Relaxed structures: Pb(111) on Si-ended La2SiO5(010) (X1 oxyorthosilicate structure)

The metal film is strained to fit the substrate, and the learned potential PET-MAD placed it. DFT then relaxed the substrate's upper half and the film's two nearest planes, with the rest of the film rigid.

The strained film alone (48 Pb atoms), relaxed in r2SCAN+rVV10:
48
Lattice="7.0313 0 0 1.126 17.612 0 0 0 36.5999" pbc="T T F"
Pb 1.192 4.433 22.237
Pb 1.602 10.338 22.249
Pb 2.806 1.523 22.28
Pb 6.274 1.507 22.308
Pb 4.724 4.462 22.295
Pb 3.16 7.39 22.281
Pb 6.658 7.386 22.254
Pb 5.098 10.337 22.342
Pb 3.545 13.261 22.254
Pb 7.031 13.264 22.312
Pb 1.954 16.186 22.273
Pb 5.491 16.199 22.319
Pb 1.021 2.504 25.037
Pb 2.942 5.439 24.989
Pb 6.472 5.41 25.044
Pb 6.871 11.317 25.049
Pb 1.779 14.242 25.018
Pb 4.517 2.494 25.068
Pb 1.378 8.372 25.057
Pb 4.92 8.359 25.086
Pb 3.318 11.297 25.064
Pb 5.254 14.236 25.063
Pb 3.693 17.178 25.054
Pb 7.223 17.167 25.059
Pb 0.815 0.408 28.02
Pb 4.331 0.408 28.02
Pb 2.76 3.344 28.02
Pb 6.276 3.344 28.02
Pb 1.19 6.279 28.02
Pb 4.706 6.279 28.02
Pb 3.136 9.214 28.02
Pb 6.651 9.214 28.02
Pb 1.566 12.15 28.02
Pb 5.081 12.15 28.02
Pb 3.511 15.085 28.02
Pb 7.027 15.085 28.02
Pb 2.635 1.387 30.88
Pb 6.151 1.387 30.88
Pb 1.065 4.322 30.88
Pb 4.581 4.322 30.88
Pb 3.011 7.257 30.88
Pb 6.526 7.257 30.88
Pb 1.44 10.193 30.88
Pb 4.956 10.193 30.88
Pb 3.386 13.128 30.88
Pb 6.902 13.128 30.88
Pb 1.816 16.063 30.88
Pb 5.331 16.063 30.88

The substrate's slab alone (32 La, 80 O and 16 Si atoms), relaxed in r2SCAN+rVV10:
128
Lattice="7.0313 0 0 1.126 17.612 0 0 0 36.5999" pbc="T T F"
O 0.143 1.628 5.527
O 2.552 3.244 5.532
La 7.262 4.058 5.5
O 5.361 5.213 5.527
O 4.222 10.434 5.527
O 6.63 12.05 5.532
La 4.309 12.864 5.5
O 2.408 14.02 5.527
La 2.354 1.111 5.811
La 6.432 9.917 5.811
O 1.194 8.275 6.487
O 5.273 17.081 6.487
La 3.935 4.529 7.015
La 0.982 13.335 7.015
O 1.504 5.578 7.096
O 5.582 14.384 7.096
La 5.957 1.136 7.429
La 3.005 9.942 7.429
O 6.211 3.433 7.473
O 3.258 12.239 7.473
Si 1.456 7.134 7.601
Si 5.534 15.94 7.601
O 3.751 1.999 7.805
O 0.798 10.805 7.805
O 1.385 1.006 8.055
O 5.463 9.812 8.055
O 2.86 7.541 8.376
O 6.939 16.347 8.376
O 7.349 7.122 8.813
O 4.396 15.928 8.813
Si 2.566 1.809 8.922
Si 6.645 10.615 8.922
La 7.137 4.657 9.191
O 4.874 5.478 9.228
La 4.184 13.463 9.191
O 1.921 14.284 9.228
O 2.184 3.332 9.354
O 6.262 12.138 9.354
La 5.084 7.829 9.542
La 2.131 16.635 9.542
O 6.316 0.836 10.131
O 3.363 9.642 10.131
O 2.873 0.88 10.206
O 6.952 9.687 10.206
La 1.556 7.848 10.911
La 5.635 16.654 10.911
O 5.946 3.371 11.02
La 3.622 4.504 10.999
O 2.994 12.177 11.02
La 7.7 13.31 10.999
O 1.389 5.478 11.103
O 5.468 14.284 11.103
Si 6.129 1.794 11.424
Si 3.176 10.6 11.424
O 3.756 7.014 11.508
O 7.834 15.82 11.508
O 6.229 7.628 11.762
O 3.276 16.434 11.762
O 4.873 1.211 12.289
O 1.92 10.017 12.289
O 0.327 1.808 12.521
O 4.405 10.614 12.521
Si 4.974 7.032 12.609
Si 2.021 15.838 12.609
O 2.737 3.406 12.946
O 6.816 12.212 12.946
La 0.471 4.35 12.977
O 5.164 5.467 13.022
La 4.55 13.156 12.977
O 2.211 14.273 13.022
La 2.561 1.004 13.056
La 6.639 9.81 13.056
O 1.094 7.897 13.859
O 4.686 7.958 13.886
O 5.173 16.703 13.859
O 1.733 16.764 13.886
La 6.091 1.167 14.704
La 3.138 9.973 14.704
O 6.263 3.549 14.775
La 3.973 4.194 14.817
O 1.836 5.488 14.814
O 3.311 12.355 14.775
La 1.02 13 14.817
O 5.915 14.294 14.814
O 1.428 1.228 15.205
Si 1.47 7.05 15.171
O 5.506 10.034 15.205
Si 5.549 15.856 15.171
O 3.868 1.726 15.392
O 0.916 10.532 15.392
O 2.641 7.838 16.021
O 6.72 16.643 16.021
Si 2.507 1.699 16.305
O 7.308 6.893 16.305
La 5.041 7.525 16.282
Si 6.586 10.505 16.305
O 4.355 15.699 16.305
La 2.088 16.331 16.282
O 4.854 5.231 16.797
O 1.901 14.037 16.797
O 2.46 3.216 16.881
La 7.304 4.441 16.916
O 6.539 12.023 16.881
La 4.352 13.247 16.916
O 6.687 1.969 17.069
O 3.734 10.775 17.069
O 2.378 0.584 17.51
O 6.457 9.39 17.51
O 2.036 5.598 18.44
La 1.659 7.945 18.45
O 6.115 14.404 18.44
La 5.738 16.751 18.45
O 4.359 8.008 18.465
O 1.407 16.814 18.465
La 3.776 4.278 18.614
La 7.855 13.084 18.614
Si 6.387 2.101 18.666
Si 3.434 10.907 18.666
O 6.197 3.717 18.906
O 3.245 12.523 18.906
Si 1.483 0.193 18.97
Si 5.562 8.999 18.97
O 5.03 1.357 19.085
O 2.077 10.163 19.085
O 0.752 1.575 19.453
O 4.831 10.38 19.453
O 6.735 8.274 19.746
O 3.783 17.081 19.746

The strained film alone (48 Pb atoms), relaxed in r2SCAN+rVV10:
48
Lattice="7.0313 0 0 1.126 17.612 0 0 0 36.5999" pbc="T T F"
Pb 2.908 1.875 21.988
Pb 6.424 1.875 21.988
Pb 1.338 4.81 21.988
Pb 4.853 4.81 21.988
Pb 3.283 7.745 21.988
Pb 6.799 7.745 21.988
Pb 1.713 10.681 21.988
Pb 5.229 10.681 21.988
Pb 3.659 13.616 21.988
Pb 7.174 13.616 21.988
Pb 2.088 16.551 21.988
Pb 5.604 16.551 21.988
Pb 1.099 2.847 24.732
Pb 4.615 2.847 24.732
Pb 3.045 5.782 24.732
Pb 6.561 5.782 24.732
Pb 1.475 8.717 24.732
Pb 4.99 8.717 24.732
Pb 3.42 11.653 24.732
Pb 6.936 11.653 24.732
Pb 1.85 14.588 24.732
Pb 5.366 14.588 24.732
Pb 3.796 17.523 24.732
Pb 7.311 17.523 24.732
Pb 0.842 0.73 27.696
Pb 4.358 0.73 27.696
Pb 2.788 3.666 27.696
Pb 6.304 3.666 27.696
Pb 1.218 6.601 27.696
Pb 4.733 6.601 27.696
Pb 3.163 9.536 27.696
Pb 6.679 9.536 27.696
Pb 1.593 12.472 27.696
Pb 5.109 12.472 27.696
Pb 3.539 15.407 27.696
Pb 7.054 15.407 27.696
Pb 2.663 1.709 30.556
Pb 6.179 1.709 30.556
Pb 1.093 4.644 30.556
Pb 4.608 4.644 30.556
Pb 3.038 7.579 30.556
Pb 6.554 7.579 30.556
Pb 1.468 10.515 30.556
Pb 4.984 10.515 30.556
Pb 3.414 13.45 30.556
Pb 6.929 13.45 30.556
Pb 1.843 16.385 30.556
Pb 5.359 16.385 30.556
